Relaxed surfaces of InHfCr2K2S8 (C2/m)

Miller indices refer to the conventional cell with roughly a = 12.5 Å, b = 7.2 Å, c = 8.7 Å, beta = 118.7°. A slab's termination, or an adsorbate's site, needn't be the most stable one. Unless it was free, the lattice is the bulk crystal's, which may come from another functional.

A (001) slab with H added as an adsorbate (2 Cr, 1 H, 1 Hf, 1 In, 2 K and 8 S atoms, net moment 6 μB), relaxed in RPBE with the first 9 atoms held:
15
Lattice="7.2649 0 0 -3.5169 6.3569 0 0 0 23.3543" pbc="T T F"
K -0.051 4.314 6.902
S 0.031 2.031 8.968
S 1.986 5.347 8.968
S 3.507 2.215 9.073
S -1.907 5.408 9.092
Cr 1.759 1.104 10.427
Hf 5.392 1.104 10.427
In 0.001 4.283 10.427
Cr 3.633 4.283 10.427
S 0.027 0.053 11.807
S 3.496 0.211 11.908
S 5.322 3.228 11.86
S 1.971 3.542 12.181
H 2.205 2.2 12.371
K -0.596 4.628 14.078

A (001) slab with H added as an adsorbate (2 Cr, 1 H, 1 Hf, 1 In, 2 K and 8 S atoms, net moment 6 μB), relaxed in RPBE with the first 9 atoms held:
15
Lattice="7.2649 0 0 -3.5169 6.3569 0 0 0 23.3543" pbc="T T F"
K -0.051 4.314 6.902
S 0.031 2.031 8.968
S 1.986 5.347 8.968
S 3.507 2.215 9.073
S -1.907 5.408 9.092
Cr 1.759 1.104 10.427
Hf 5.392 1.104 10.427
In 0.001 4.283 10.427
Cr 3.633 4.283 10.427
S 1.908 3.158 11.776
S -3.45 6.318 11.759
S 3.535 0.162 11.917
S 5.317 3.185 11.917
H -3.431 6.306 13.115
K 0.076 4.239 13.931

A (001) slab with H added as an adsorbate (2 Cr, 1 H, 1 Hf, 1 In, 2 K and 8 S atoms, net moment 6 μB), relaxed in RPBE with the first 9 atoms held:
15
Lattice="7.2649 0 0 -3.5169 6.3569 0 0 0 23.3543" pbc="T T F"
K -0.051 4.314 6.902
S 0.031 2.031 8.968
S 1.986 5.347 8.968
S 3.507 2.215 9.073
S -1.907 5.408 9.092
Cr 1.759 1.104 10.427
Hf 5.392 1.104 10.427
In 0.001 4.283 10.427
Cr 3.633 4.283 10.427
S 7.24 0.015 11.802
S 1.838 3.2 11.772
S 3.468 0.313 12.061
S 5.153 3.17 12.061
H 4.278 1.761 12.306
K 0.093 4.228 14.011

A (001) slab (2 Cr, 1 Hf, 1 In, 2 K and 8 S atoms, net moment 5 μB), relaxed in RPBE with the first 9 atoms held:
14
Lattice="7.2649 0 0 -3.5169 6.3569 0 0 0 23.3543" pbc="T T F"
K -0.051 4.314 6.902
S 0.031 2.031 8.968
S 1.986 5.347 8.968
S 3.507 2.215 9.073
S -1.907 5.408 9.092
Cr 1.759 1.104 10.427
Hf 5.392 1.104 10.427
In 0.001 4.283 10.427
Cr 3.633 4.283 10.427
S 1.908 3.159 11.761
S -3.506 6.351 11.782
S 3.488 0.178 11.887
S 5.281 3.219 11.887
K 0.052 4.253 13.952

A (001) slab with OH added as an adsorbate (2 Cr, 1 H, 1 Hf, 1 In, 2 K, 1 O and 8 S atoms, net moment 6 μB), relaxed in RPBE with the first 9 atoms held:
16
Lattice="7.2649 0 0 -3.5169 6.3569 0 0 0 23.3543" pbc="T T F"
K -0.051 4.314 6.902
S 0.031 2.031 8.968
S 1.986 5.347 8.968
S 3.507 2.215 9.073
S -1.907 5.408 9.092
Cr 1.759 1.104 10.427
Hf 5.392 1.104 10.427
In 0.001 4.283 10.427
Cr 3.633 4.283 10.427
S 1.98 3.114 11.692
S 7.256 0.009 11.8
S 3.502 0.183 11.946
S 5.327 3.227 11.887
H 2.633 1.982 13.395
O 2.152 2.846 13.398
K -0.11 4.289 14.049

A (001) slab with OH added as an adsorbate (2 Cr, 1 H, 1 Hf, 1 In, 2 K, 1 O and 8 S atoms, net moment 6 μB), relaxed in RPBE with the first 9 atoms held:
16
Lattice="7.2649 0 0 -3.5169 6.3569 0 0 0 23.3543" pbc="T T F"
K -0.051 4.314 6.902
S 0.031 2.031 8.968
S 1.986 5.347 8.968
S 3.507 2.215 9.073
S -1.907 5.408 9.092
Cr 1.759 1.104 10.427
Hf 5.392 1.104 10.427
In 0.001 4.283 10.427
Cr 3.633 4.283 10.427
O 5.199 3.209 11.307
S 3.449 0.122 11.835
S 1.904 3.153 11.772
S -3.215 6.222 11.862
H 5.178 3.143 12.275
S 6.323 0.993 13.106
K 1.127 4.862 14.105
